Relaxed structures from a DFT study of Ca on Al's site in Al2O3 (R-3c)

They can include metastable forms and reference structures, such as a clean host or a free molecule. Learned potentials proposed many of the starting structures, and made any amorphous part.

A periodic cell (Al75CaO114, charge +1, net moment 2 μB), relaxed in HSE06:
190
Lattice="4.7529 10.9763 -4.3267 7.1293 -9.6043 -4.3267 -11.8822 -1.372 -4.3267" pbc="T T T"
O -0.741 -1.493 -11.89
O 1.565 0.084 -11.912
O -0.924 1.378 -11.894
Al -0.025 -0.004 -11.055
Al -0.004 -2.728 -10.59
Al 2.358 1.325 -10.585
Al -2.378 1.378 -10.562
O -1.665 -5.363 -9.768
O 5.451 1.28 -9.767
O 3.129 2.881 -9.802
O -3.852 -4.12 -9.742
O 0.933 -4.083 -9.747
O -1.655 -2.857 -9.741
O 3.106 -2.862 -9.725
O -4.029 -1.263 -9.744
O 0.717 -1.264 -9.723
O 5.476 -1.262 -9.734
O -1.458 0 -9.729
O 3.282 -0.027 -9.686
O -4.027 1.258 -9.739
O 0.725 1.263 -9.731
O -1.643 2.859 -9.73
O -3.831 4.113 -9.747
O 0.906 4.141 -9.719
O -1.661 5.381 -9.73
Al 0.019 -5.445 -9.014
Al -4.771 -5.494 -8.889
Al -2.387 -1.373 -8.904
Al 2.361 -1.39 -8.88
Al 7.118 -1.388 -8.88
Al -4.754 2.744 -8.902
Al -0.001 2.744 -8.889
Al 4.734 2.735 -8.868
Al -2.39 6.862 -8.89
Al -2.443 -4.116 -8.463
Al -4.742 -8.227 -8.415
Al 2.389 -4.127 -8.414
Al -4.763 0.005 -8.41
Al 0.005 -0.002 -8.415
Al 4.724 -0.017 -8.402
Al 9.506 -0.005 -8.38
Al -2.373 4.116 -8.414
Al 2.376 4.142 -8.387
Al -4.769 8.242 -8.411
Ca 0.048 -8.18 -8.112
O -3.089 -8.318 -7.571
O -5.485 -6.747 -7.566
O -3.344 -5.456 -7.563
O 1.457 -5.523 -7.568
O -5.5 -4.221 -7.565
O -0.756 -4.213 -7.647
O 4.029 -4.226 -7.563
O 1.64 -2.654 -7.561
O -3.106 -2.637 -7.582
O 6.397 -2.631 -7.572
O -5.666 -1.389 -7.594
O -0.915 -1.389 -7.569
O 3.823 -1.385 -7.554
O 8.576 -1.375 -7.57
O -3.098 -0.119 -7.581
O 1.641 -0.124 -7.555
O 6.393 -0.105 -7.59
O -5.478 1.494 -7.586
O -0.721 1.482 -7.574
O 4.018 1.486 -7.58
O 8.782 1.477 -7.559
O -3.289 2.747 -7.586
O 1.468 2.748 -7.586
O 6.203 2.738 -7.578
O -5.462 4.027 -7.603
O -0.722 4.005 -7.573
O 4.032 4.006 -7.585
O 8.788 4.005 -7.551
O -7.853 5.597 -7.578
O -3.099 5.588 -7.568
O 1.643 5.615 -7.554
O -5.68 6.863 -7.577
O -0.923 6.86 -7.565
O -3.118 8.077 -7.566
O -1.065 -9.83 -7.531
O -0.889 -6.332 -7.524
Al 9.505 -2.752 -6.756
Al -2.375 1.374 -6.76
Al -7.13 -6.859 -6.723
Al -2.484 -6.813 -6.675
Al 2.497 -6.808 -6.678
Al -4.756 -2.743 -6.736
Al 0.028 -2.699 -6.679
Al 4.753 -2.743 -6.722
Al -7.13 1.375 -6.671
Al 2.372 1.37 -6.726
Al 7.129 1.366 -6.722
Al -4.748 5.498 -6.744
Al -0.005 5.489 -6.726
Al 4.756 5.49 -6.723
Al -2.401 9.538 -6.725
Al -7.129 -1.371 -6.258
Al -2.362 -1.378 -6.268
Al -9.514 2.731 -6.268
Al -4.742 2.76 -6.283
Al 0.01 2.751 -6.254
Al -4.789 -5.459 -6.243
Al 4.799 -5.472 -6.248
Al 2.392 -1.365 -6.236
Al 7.119 -1.372 -6.248
Al 4.752 2.741 -6.235
Al -2.382 6.843 -6.249
Al 2.374 6.843 -6.235
Al 7.132 6.861 -6.239
Al 2.363 -9.648 -6.138
Al 0.037 -5.478 -6.15
O 0.924 -6.925 -5.487
O -6.335 0.075 -5.478
O -8.64 1.36 -5.462
O -6.378 2.721 -5.491
O 5.681 -6.857 -5.403
O -1.649 -5.57 -5.35
O 3.125 -5.602 -5.396
O 7.85 -5.591 -5.41
O -8.785 -4.009 -5.408
O -4.031 -3.999 -5.398
O 0.736 -3.999 -5.406
O 5.478 -3.996 -5.402
O -6.208 -2.742 -5.401
O -1.441 -2.748 -5.413
O 3.294 -2.747 -5.401
O -8.789 -1.501 -5.421
O -3.997 -1.508 -5.423
O 0.736 -1.483 -5.391
O 5.473 -1.482 -5.413
O -1.638 0.112 -5.417
O 3.107 0.116 -5.407
O -3.807 1.38 -5.443
O 0.923 1.375 -5.416
O 5.674 1.369 -5.417
O 3.104 2.632 -5.418
O -1.638 2.651 -5.42
O -4.017 4.233 -5.407
O 0.732 4.233 -5.418
O 5.483 4.228 -5.422
O -1.449 5.493 -5.406
O 3.301 5.481 -5.414
O 5.481 6.744 -5.419
O 0.726 6.754 -5.403
O 3.101 8.331 -5.395
O 0.933 9.594 -5.402
O 3.135 -8.133 -5.348
Al -4.728 -0.039 -4.674
Al -9.5 -0.008 -4.584
Al 0.01 0.013 -4.565
Al 4.754 0.005 -4.562
Al -2.366 4.138 -4.569
Al 2.38 4.111 -4.569
Al 4.76 8.222 -4.569
Al 4.783 -8.233 -4.543
Al -2.388 -4.093 -4.547
Al 2.394 -4.112 -4.547
Al -4.767 -2.748 -4.079
Al -0.001 -2.737 -4.056
Al 4.746 -2.734 -4.081
Al -2.333 1.432 -4.143
Al 2.387 1.376 -4.078
Al 0.009 5.489 -4.087
Al 4.756 5.476 -4.084
Al 2.404 -6.884 -4.049
O 1.641 -5.392 -3.272
O -3.246 0.018 -3.329
O -0.725 1.267 -3.253
O 1.633 2.859 -3.27
O 3.828 4.112 -3.258
O 1.647 5.378 -3.258
O -0.921 -4.105 -3.232
O 3.828 -4.118 -3.244
O 1.648 -2.862 -3.243
O -3.106 -2.837 -3.239
O -0.746 -1.254 -3.243
O 4.021 -1.261 -3.246
O -5.473 -1.246 -3.236
O 1.449 -0.001 -3.248
O -5.028 1.182 -3.188
O 4.032 1.258 -3.249
O -3.047 2.881 -3.243
O -0.905 4.129 -3.242
Al 2.377 -1.372 -2.399
Al 0.008 2.745 -2.405
Al -2.344 -1.416 -2.346
Al 0.005 0.007 -1.919
O 0.907 -1.382 -1.095
O -1.653 -0.12 -1.083
O 0.72 1.486 -1.082

A periodic cell (Al75CaO114, net moment 1 μB), relaxed in HSE06:
190
Lattice="4.7529 10.9763 -4.3267 7.1293 -9.6043 -4.3267 -11.8822 -1.372 -4.3267" pbc="T T T"
O -0.747 -1.495 -11.892
O 1.555 0.082 -11.914
O -0.925 1.386 -11.89
Al -0.033 -0.004 -11.058
Al -0.008 -2.724 -10.593
Al 2.358 1.321 -10.587
Al -2.382 1.38 -10.567
O -1.67 -5.359 -9.768
O 5.477 1.268 -9.767
O 3.133 2.882 -9.808
O -3.857 -4.116 -9.743
O 0.93 -4.075 -9.75
O -1.66 -2.853 -9.741
O 3.104 -2.862 -9.724
O -4.029 -1.26 -9.742
O 0.715 -1.261 -9.724
O 5.475 -1.27 -9.732
O -1.459 0.003 -9.729
O 3.281 -0.025 -9.684
O -4.027 1.262 -9.735
O 0.725 1.266 -9.732
O -1.645 2.859 -9.728
O -3.831 4.113 -9.742
O 0.903 4.141 -9.72
O -1.662 5.38 -9.729
Al 0.019 -5.434 -9.007
Al -4.778 -5.492 -8.892
Al -2.388 -1.367 -8.895
Al 2.363 -1.387 -8.881
Al 7.125 -1.37 -8.894
Al -4.756 2.745 -8.894
Al -0.002 2.744 -8.886
Al 4.753 2.724 -8.884
Al -2.387 6.863 -8.886
Al -2.451 -4.109 -8.464
Al -4.744 -8.226 -8.418
Al 2.389 -4.124 -8.409
Al -4.761 0.009 -8.406
Al 0.002 0.001 -8.414
Al 4.737 -0.01 -8.413
Al 9.499 0.001 -8.412
Al -2.377 4.113 -8.41
Al 2.383 4.139 -8.385
Al -4.765 8.24 -8.408
Ca -0.031 -8.163 -8.125
O -0.767 -4.189 -7.65
O -3.086 -8.312 -7.575
O -5.487 -6.746 -7.566
O -3.349 -5.453 -7.564
O 1.439 -5.493 -7.566
O -5.501 -4.217 -7.566
O 4.027 -4.228 -7.565
O -3.112 -2.631 -7.579
O 1.639 -2.646 -7.562
O 6.396 -2.63 -7.574
O -5.668 -1.386 -7.598
O -0.919 -1.385 -7.571
O 3.826 -1.383 -7.557
O 8.577 -1.373 -7.574
O -3.099 -0.114 -7.576
O 1.64 -0.12 -7.558
O 6.393 -0.108 -7.58
O -5.479 1.496 -7.582
O -0.722 1.484 -7.573
O 4.021 1.486 -7.584
O 8.784 1.481 -7.559
O -3.29 2.745 -7.574
O 1.468 2.746 -7.588
O 6.206 2.74 -7.576
O -5.463 4.028 -7.604
O -0.724 4.003 -7.572
O 4.032 4.003 -7.579
O 8.784 4.01 -7.554
O -7.856 5.597 -7.579
O -3.101 5.586 -7.566
O 1.643 5.605 -7.554
O -5.68 6.863 -7.576
O -0.921 6.859 -7.568
O -3.115 8.077 -7.561
O -1.079 -9.85 -7.533
O -0.897 -6.3 -7.515
Al 9.502 -2.747 -6.758
Al -7.132 -6.861 -6.723
Al -2.487 -6.805 -6.67
Al 2.452 -6.848 -6.721
Al -4.76 -2.732 -6.728
Al 0.022 -2.69 -6.678
Al 4.754 -2.745 -6.726
Al -7.133 1.373 -6.666
Al -2.372 1.374 -6.728
Al 2.375 1.371 -6.728
Al 7.131 1.37 -6.728
Al -4.751 5.495 -6.741
Al -0.005 5.489 -6.727
Al 4.757 5.489 -6.724
Al -2.382 9.552 -6.72
Al 2.429 -9.6 -6.251
Al 4.775 -5.483 -6.251
Al -7.122 -1.362 -6.252
Al 7.117 -1.366 -6.255
Al -9.521 2.735 -6.277
Al -4.748 2.75 -6.266
Al -4.793 -5.455 -6.245
Al -2.38 -1.369 -6.249
Al 2.394 -1.364 -6.24
Al 0.003 2.746 -6.247
Al 4.755 2.743 -6.244
Al -2.382 6.843 -6.247
Al 2.372 6.854 -6.239
Al 7.132 6.86 -6.241
Al 0.04 -5.472 -6.139
O -6.343 0.081 -5.477
O -8.667 1.35 -5.49
O -6.397 2.734 -5.503
O 3.139 -8.116 -5.357
O 0.915 -6.895 -5.445
O 5.68 -6.855 -5.403
O 3.108 -5.599 -5.409
O 7.846 -5.589 -5.412
O -8.781 -4.013 -5.406
O -4.032 -3.997 -5.402
O 0.733 -3.988 -5.402
O 5.472 -4 -5.405
O -6.213 -2.747 -5.406
O -1.444 -2.743 -5.411
O 3.294 -2.746 -5.402
O -8.788 -1.505 -5.422
O -4.016 -1.491 -5.412
O 0.742 -1.48 -5.396
O 5.473 -1.483 -5.413
O -1.628 0.107 -5.421
O 3.11 0.117 -5.411
O -3.806 1.375 -5.422
O 0.927 1.373 -5.417
O 5.675 1.373 -5.417
O -1.636 2.632 -5.409
O 3.104 2.633 -5.422
O -4.023 4.23 -5.403
O 0.729 4.232 -5.42
O 5.482 4.229 -5.419
O -1.455 5.484 -5.406
O 3.298 5.486 -5.415
O 5.48 6.745 -5.418
O 0.722 6.752 -5.405
O 3.104 8.337 -5.407
O 0.929 9.599 -5.401
O -1.654 -5.567 -5.346
Al 4.777 -8.234 -4.55
Al 2.396 -4.116 -4.55
Al -9.509 -0.017 -4.591
Al -4.743 0.007 -4.58
Al 0.009 0.01 -4.561
Al 4.756 0.007 -4.562
Al -2.367 4.109 -4.567
Al 2.377 4.113 -4.575
Al 4.755 8.227 -4.573
Al -2.391 -4.092 -4.543
Al 2.399 -6.879 -4.074
Al -4.762 -2.735 -4.084
Al 0.007 -2.739 -4.054
Al 4.745 -2.732 -4.083
Al -2.371 1.355 -4.084
Al 2.386 1.379 -4.08
Al -0.001 5.492 -4.09
Al 4.755 5.477 -4.085
O 1.645 -5.386 -3.265
O -3.215 -0.058 -3.257
O 4.031 1.259 -3.255
O 1.623 2.862 -3.28
O 3.822 4.113 -3.264
O 1.642 5.381 -3.26
O -0.916 -4.11 -3.235
O 3.832 -4.118 -3.245
O -3.103 -2.863 -3.241
O 1.657 -2.862 -3.243
O -5.484 -1.258 -3.245
O -0.708 -1.266 -3.238
O 4.022 -1.26 -3.248
O 1.46 0.003 -3.247
O -5.187 1.246 -3.198
O -0.721 1.257 -3.246
O -3.055 2.87 -3.241
O -0.91 4.127 -3.243
Al -2.35 -1.39 -2.399
Al 2.382 -1.37 -2.399
Al -0.001 2.742 -2.41
Al 0.004 -0.001 -1.918
O 0.916 -1.383 -1.092
O -1.635 -0.118 -1.066
O 0.716 1.486 -1.082

A periodic cell (Al75CaO114, charge -1), relaxed in HSE06:
190
Lattice="4.7529 10.9763 -4.3267 7.1293 -9.6043 -4.3267 -11.8822 -1.372 -4.3267" pbc="T T T"
O -0.749 -1.501 -11.893
O 1.545 0.065 -11.914
O -0.929 1.381 -11.891
Al -0.039 -0.015 -11.056
Al -0.008 -2.744 -10.575
Al 2.352 1.319 -10.578
Al -2.384 1.381 -10.571
O 5.476 1.269 -9.771
O 3.114 2.855 -9.771
O -1.668 -5.355 -9.749
O -3.843 -4.106 -9.734
O 0.924 -4.101 -9.738
O 3.103 -2.864 -9.728
O -1.661 -2.842 -9.745
O -4.028 -1.256 -9.742
O 0.712 -1.267 -9.72
O 5.476 -1.273 -9.733
O -1.464 0.006 -9.734
O 3.282 -0.032 -9.68
O -4.029 1.264 -9.739
O 0.718 1.258 -9.729
O -1.646 2.858 -9.73
O -3.83 4.113 -9.742
O 0.912 4.126 -9.733
O -1.654 5.377 -9.732
Al -4.752 -5.479 -8.89
Al -0.014 -5.468 -8.912
Al -2.385 -1.366 -8.892
Al 2.364 -1.39 -8.877
Al 7.125 -1.372 -8.89
Al -4.758 2.745 -8.894
Al 0.001 2.747 -8.89
Al 4.752 2.744 -8.902
Al -2.385 6.857 -8.89
Al -4.745 -8.228 -8.414
Al -2.369 -4.105 -8.406
Al 2.375 -4.126 -8.414
Al -4.762 0.007 -8.408
Al 0 0.007 -8.411
Al 4.737 -0.004 -8.411
Al 9.499 -0.004 -8.411
Al -2.377 4.111 -8.412
Al 2.381 4.131 -8.411
Al -4.767 8.233 -8.406
Ca -0.001 -8.232 -8.15
O -3.1 -8.34 -7.575
O -5.484 -6.747 -7.568
O -3.337 -5.454 -7.562
O 1.456 -5.495 -7.575
O -5.497 -4.221 -7.567
O 4.028 -4.226 -7.568
O -0.717 -4.115 -7.587
O -3.105 -2.624 -7.572
O 1.66 -2.63 -7.564
O 6.398 -2.631 -7.573
O -5.666 -1.397 -7.608
O 3.835 -1.378 -7.556
O 8.576 -1.374 -7.573
O -0.926 -1.345 -7.566
O -3.108 -0.106 -7.574
O 1.642 -0.113 -7.56
O 6.395 -0.108 -7.581
O -5.48 1.495 -7.588
O -0.726 1.492 -7.573
O 4.024 1.487 -7.578
O 8.782 1.479 -7.56
O -3.292 2.745 -7.576
O 1.462 2.748 -7.581
O 6.205 2.741 -7.578
O -5.464 4.024 -7.608
O -0.726 4.007 -7.573
O 4.028 4.004 -7.578
O 8.781 4.01 -7.556
O -7.86 5.594 -7.574
O -3.103 5.582 -7.567
O 1.642 5.599 -7.556
O -5.682 6.855 -7.572
O -0.922 6.857 -7.568
O -3.115 8.07 -7.562
O -1.096 -9.874 -7.525
O -0.874 -6.463 -7.525
Al -7.13 -6.858 -6.727
Al -2.424 -6.824 -6.715
Al 2.431 -6.838 -6.715
Al -4.753 -2.739 -6.733
Al 0.006 -2.704 -6.729
Al 4.754 -2.745 -6.727
Al 9.5 -2.745 -6.727
Al -7.13 1.372 -6.665
Al -2.375 1.377 -6.727
Al 2.376 1.372 -6.73
Al 7.129 1.371 -6.73
Al -4.758 5.486 -6.733
Al -0.002 5.487 -6.727
Al 4.753 5.488 -6.73
Al -2.385 9.545 -6.715
Al 2.433 -9.599 -6.251
Al -0.034 -5.441 -6.251
Al -7.121 -1.371 -6.26
Al -9.51 2.736 -6.26
Al 4.752 2.744 -6.253
Al -4.759 2.751 -6.26
Al -4.77 -5.471 -6.249
Al 4.776 -5.483 -6.249
Al -2.373 -1.366 -6.248
Al 2.387 -1.37 -6.244
Al 7.125 -1.369 -6.249
Al 0.004 2.746 -6.249
Al -2.384 6.837 -6.249
Al 2.372 6.849 -6.244
Al 7.128 6.856 -6.249
O -6.32 0.061 -5.504
O -8.669 1.326 -5.504
O -6.4 2.728 -5.504
O 3.139 -8.118 -5.353
O 0.915 -6.868 -5.445
O 5.681 -6.857 -5.402
O -1.669 -5.57 -5.353
O 3.117 -5.597 -5.407
O 7.852 -5.592 -5.409
O -8.782 -4.019 -5.407
O -4.033 -4 -5.402
O 0.73 -3.995 -5.402
O 5.483 -4 -5.405
O -6.213 -2.752 -5.409
O -1.454 -2.728 -5.393
O 3.298 -2.748 -5.403
O -8.788 -1.511 -5.423
O -4.014 -1.494 -5.411
O 0.737 -1.479 -5.407
O 5.476 -1.484 -5.415
O -1.631 0.115 -5.418
O 3.108 0.112 -5.412
O -3.804 1.377 -5.423
O 0.925 1.372 -5.416
O 5.674 1.372 -5.42
O -1.635 2.636 -5.407
O 3.104 2.632 -5.42
O -4.017 4.228 -5.409
O 0.729 4.232 -5.415
O 5.479 4.228 -5.42
O -1.454 5.484 -5.405
O 3.296 5.484 -5.412
O 5.478 6.744 -5.416
O 0.723 6.75 -5.403
O 3.103 8.333 -5.407
O 0.928 9.597 -5.402
Al 2.378 -4.119 -4.564
Al -9.517 -0.022 -4.585
Al -4.729 0.002 -4.585
Al 0.008 0.004 -4.565
Al 4.756 0.003 -4.567
Al -2.37 4.11 -4.563
Al 2.377 4.112 -4.567
Al 4.751 8.223 -4.565
Al 4.774 -8.234 -4.55
Al -2.387 -4.097 -4.55
Al 2.387 -6.872 -4.084
Al -4.761 -2.739 -4.087
Al 0.006 -2.748 -4.085
Al 4.748 -2.741 -4.086
Al -2.371 1.359 -4.08
Al 2.387 1.376 -4.081
Al 0.004 5.49 -4.086
Al 4.751 5.477 -4.081
O 1.648 -5.384 -3.255
O -3.206 -0.066 -3.26
O 4.034 1.253 -3.262
O 1.622 2.86 -3.281
O 3.82 4.111 -3.262
O -0.92 -4.11 -3.234
O 3.832 -4.12 -3.246
O -3.109 -2.867 -3.237
O 1.654 -2.862 -3.246
O -5.487 -1.258 -3.248
O -0.702 -1.27 -3.239
O 4.023 -1.267 -3.249
O 1.462 0.001 -3.248
O -5.161 1.244 -3.199
O -0.72 1.256 -3.245
O -3.056 2.872 -3.236
O -0.907 4.127 -3.24
O 1.644 5.381 -3.249
Al -2.345 -1.398 -2.402
Al 2.379 -1.376 -2.4
Al 0.004 2.741 -2.406
Al 0.003 -0.006 -1.921
O 0.915 -1.389 -1.091
O -1.636 -0.121 -1.066
O 0.712 1.479 -1.085

A periodic cell (Al75CaO114, charge +1, net moment 2 μB), relaxed in DD-r2SCAN (32.2% exact exchange):
190
Lattice="4.7188 10.8976 -4.2966 7.0782 -9.5354 -4.2966 -11.797 -1.3622 -4.2966" pbc="T T T"
O -0.737 -1.482 -11.81
O 1.552 0.082 -11.831
O -0.917 1.368 -11.814
Al -0.025 -0.004 -10.979
Al -0.005 -2.708 -10.519
Al 2.34 1.313 -10.515
Al -2.362 1.367 -10.492
O -1.652 -5.324 -9.703
O -3.824 -4.09 -9.675
O 0.926 -4.053 -9.681
O -1.643 -2.838 -9.674
O 3.084 -2.841 -9.66
O -4 -1.255 -9.679
O 0.712 -1.256 -9.658
O 5.437 -1.254 -9.669
O -1.449 -0.001 -9.664
O -3.999 1.249 -9.674
O 0.72 1.254 -9.665
O 5.412 1.274 -9.706
O -1.632 2.837 -9.664
O 3.107 2.859 -9.742
O -3.805 4.082 -9.681
O 0.896 4.111 -9.652
O -1.65 5.343 -9.665
O 3.257 -0.028 -9.622
Al 0.021 -5.405 -8.958
Al -4.737 -5.454 -8.828
Al -2.369 -1.364 -8.843
Al 2.344 -1.381 -8.82
Al 7.067 -1.379 -8.82
Al -4.721 2.724 -8.842
Al -0.002 2.722 -8.829
Al 4.699 2.716 -8.81
Al -2.373 6.812 -8.83
Al -4.709 -8.169 -8.36
Al -2.421 -4.087 -8.404
Al 2.373 -4.098 -8.359
Al -4.729 0.005 -8.355
Al 0.004 -0.003 -8.359
Al -2.357 4.086 -8.359
Al -4.735 8.183 -8.357
Al 4.69 -0.018 -8.348
Al 9.438 -0.006 -8.324
Al 2.358 4.111 -8.331
Ca 0.054 -8.121 -8.038
O -0.753 -4.205 -7.578
O -5.424 3.997 -7.552
O -1.059 -9.765 -7.483
O -3.069 -8.258 -7.521
O -5.447 -6.7 -7.516
O -0.891 -6.284 -7.483
O 1.448 -5.488 -7.521
O -3.321 -5.419 -7.511
O -5.461 -4.19 -7.514
O 4 -4.195 -7.513
O -3.083 -2.62 -7.531
O 1.627 -2.637 -7.511
O 6.35 -2.613 -7.521
O -5.624 -1.379 -7.543
O -0.907 -1.381 -7.519
O 3.796 -1.376 -7.505
O 8.514 -1.365 -7.519
O -3.077 -0.119 -7.531
O 1.628 -0.123 -7.506
O 6.346 -0.103 -7.54
O -5.439 1.482 -7.534
O -0.716 1.47 -7.524
O 3.988 1.474 -7.531
O 8.718 1.466 -7.51
O -3.265 2.727 -7.536
O 1.458 2.727 -7.536
O 6.158 2.718 -7.53
O -0.718 3.976 -7.522
O 4.003 3.977 -7.536
O 8.724 3.976 -7.501
O -3.078 5.546 -7.518
O -7.797 5.556 -7.527
O 1.631 5.574 -7.504
O -5.639 6.813 -7.527
O -0.916 6.81 -7.514
O -3.096 8.018 -7.516
Al -7.079 -6.81 -6.678
Al -4.721 -2.724 -6.691
Al 4.718 -2.723 -6.677
Al 9.437 -2.732 -6.708
Al -2.357 1.363 -6.716
Al 2.355 1.359 -6.681
Al 7.076 1.357 -6.678
Al -0.006 5.449 -6.681
Al 4.721 5.45 -6.678
Al -4.714 5.458 -6.699
Al -2.384 9.468 -6.681
Al -2.474 -6.766 -6.626
Al 2.481 -6.76 -6.634
Al 0.026 -2.683 -6.637
Al -7.079 1.365 -6.622
Al -4.757 -5.42 -6.203
Al 4.765 -5.432 -6.207
Al -7.079 -1.362 -6.217
Al -2.344 -1.368 -6.228
Al 2.374 -1.356 -6.196
Al 7.068 -1.363 -6.207
Al -9.445 2.712 -6.226
Al -4.707 2.739 -6.243
Al 0.01 2.731 -6.214
Al 4.718 2.721 -6.196
Al -2.365 6.793 -6.209
Al 2.356 6.793 -6.195
Al 7.081 6.812 -6.199
Al 2.348 -9.582 -6.098
Al 0.034 -5.43 -6.113
O 0.912 -6.877 -5.461
O -6.33 2.7 -5.452
O 5.638 -6.809 -5.368
O 3.102 -5.562 -5.362
O 7.794 -5.551 -5.374
O -8.722 -3.982 -5.373
O -4.002 -3.972 -5.362
O 0.733 -3.969 -5.369
O 5.439 -3.968 -5.366
O -6.164 -2.723 -5.366
O -1.431 -2.73 -5.379
O 3.27 -2.728 -5.365
O -8.727 -1.49 -5.386
O -3.967 -1.496 -5.387
O 0.73 -1.473 -5.357
O 5.434 -1.471 -5.378
O -6.292 0.073 -5.439
O -1.626 0.111 -5.382
O 3.085 0.114 -5.372
O -8.577 1.353 -5.421
O -3.779 1.369 -5.41
O 0.916 1.365 -5.381
O 5.632 1.359 -5.382
O -1.625 2.633 -5.385
O 3.082 2.613 -5.383
O -3.987 4.202 -5.373
O 0.727 4.202 -5.382
O 5.444 4.196 -5.387
O 3.276 5.441 -5.379
O -1.44 5.454 -5.37
O 0.721 6.706 -5.368
O 5.441 6.695 -5.384
O 3.079 8.269 -5.36
O 0.926 9.523 -5.366
O 3.111 -8.074 -5.312
O -1.639 -5.532 -5.316
Al -9.431 -0.007 -4.555
Al -4.695 -0.039 -4.648
Al 4.748 -8.174 -4.513
Al -2.371 -4.065 -4.517
Al 2.377 -4.082 -4.517
Al 0.009 0.013 -4.536
Al 4.72 0.005 -4.532
Al -2.348 4.109 -4.539
Al 2.363 4.081 -4.538
Al 4.726 8.163 -4.538
Al -4.733 -2.729 -4.054
Al 4.712 -2.714 -4.055
Al -2.315 1.423 -4.119
Al 2.369 1.366 -4.053
Al 0.009 5.45 -4.062
Al 4.722 5.436 -4.059
Al 2.387 -6.834 -4.024
Al -0.001 -2.717 -4.032
O 1.628 -5.354 -3.253
O -3.229 0.026 -3.3
O -0.914 -4.076 -3.213
O 3.801 -4.089 -3.224
O -3.084 -2.816 -3.218
O 1.635 -2.841 -3.222
O 3.991 -1.253 -3.226
O -5.435 -1.239 -3.216
O -0.743 -1.246 -3.223
O 1.439 -0.002 -3.228
O -4.977 1.168 -3.175
O 4.002 1.25 -3.228
O -0.721 1.258 -3.233
O 1.621 2.837 -3.249
O -3.024 2.861 -3.223
O -0.897 4.1 -3.222
O 3.802 4.082 -3.236
O 1.635 5.34 -3.237
Al 2.359 -1.362 -2.385
Al 0.008 2.725 -2.39
Al -2.326 -1.409 -2.329
Al 0.004 0.006 -1.91
O 0.899 -1.373 -1.09
O -1.642 -0.119 -1.078
O 0.715 1.474 -1.078
